Relaxed point defects in Ta11V4 (P42/mnm)

Each is one defect in a periodic cell, named by the atoms that it adds and removes. Nearby atoms may have rearranged, and its site needn't be the most stable one. Unless it was free, the lattice is the bulk crystal's, which may come from another functional.

One interstitial Ne atom (NeTa66V24, net moment 1.7 μB), relaxed in r2SCAN with the lattice free:
91
Lattice="9.9275 0.0075 0.0095 0.0076 9.923 -0.0213 0.0152 -0.034 15.7303" pbc="T T T"
Ta 8.059 8.134 1.24
Ta 1.842 1.845 1.279
Ta 6.81 3.139 1.279
Ta 3.124 6.841 1.263
Ta 0.101 6.32 2.203
Ta 9.568 3.701 2.539
V 2.467 4.191 2.464
Ta 6.261 0.367 2.604
Ta 8.895 1.069 2.574
V 4.304 2.436 2.6
Ta 4.973 4.97 2.607
V 7.493 5.659 2.616
V 5.716 7.54 2.592
Ta 1.078 8.903 2.557
Ta 3.728 9.644 2.566
Ne 1.577 5.713 3.831
Ta 1.861 1.825 3.916
Ta 6.834 3.135 3.918
Ta 3.491 7.043 3.91
Ta 8.123 8.087 3.888
V 7.423 0.677 5.227
Ta 4.651 1.271 5.25
V 9.28 2.506 5.221
Ta 3.973 3.875 5.24
Ta 5.394 8.69 5.239
V 2.56 9.259 5.186
Ta 0.026 9.901 5.188
Ta 8.689 5.262 5.273
Ta 6.068 5.996 5.254
V 0.668 7.414 5.314
Ta 1.251 4.377 5.632
Ta 6.833 3.104 6.544
Ta 3.149 6.761 6.524
Ta 8.128 8.067 6.538
Ta 1.86 1.75 6.58
Ta 8.891 1.004 7.84
V 5.658 7.472 7.85
Ta 1.077 8.845 7.824
Ta 3.731 9.557 7.837
Ta 6.255 0.304 7.857
V 4.328 2.387 7.871
Ta 9.598 3.643 7.923
V 2.455 4.239 7.949
Ta 4.986 4.933 7.855
V 7.515 5.604 7.862
Ta 0.348 6.197 7.894
Ta 8.096 8.053 9.149
Ta 1.875 1.797 9.185
Ta 6.813 3.095 9.174
Ta 3.146 6.784 9.153
V 0.693 7.354 10.449
V 2.564 9.216 10.443
Ta 0.021 9.886 10.438
V 7.404 0.645 10.468
Ta 4.655 1.238 10.48
V 9.267 2.508 10.485
Ta 3.939 3.885 10.488
Ta 1.286 4.601 10.502
Ta 8.67 5.264 10.484
Ta 6.025 5.986 10.468
Ta 5.319 8.63 10.461
Ta 1.858 1.808 11.784
Ta 6.825 3.096 11.778
Ta 3.142 6.773 11.763
Ta 8.101 8.058 11.761
Ta 0.345 6.204 13.042
Ta 6.243 0.31 13.077
Ta 8.891 1.024 13.083
V 4.307 2.399 13.095
Ta 9.609 3.671 13.069
V 2.442 4.261 13.087
Ta 4.981 4.937 13.088
V 7.514 5.615 13.073
V 5.651 7.479 13.073
Ta 1.076 8.85 13.05
Ta 3.719 9.567 13.063
Ta 1.86 1.815 14.386
Ta 6.82 3.093 14.393
Ta 3.153 6.783 14.384
Ta 8.093 8.077 14.352
Ta 1.278 4.599 15.649
Ta 8.642 5.275 15.637
V 0.693 7.371 15.602
Ta 0.016 -0.017 15.684
V 7.401 0.664 15.69
Ta 4.656 1.248 15.704
V 9.261 2.511 15.684
Ta 3.938 3.885 15.704
Ta 6.005 6.001 15.704
Ta 5.305 8.642 15.676
V 2.564 9.239 15.687
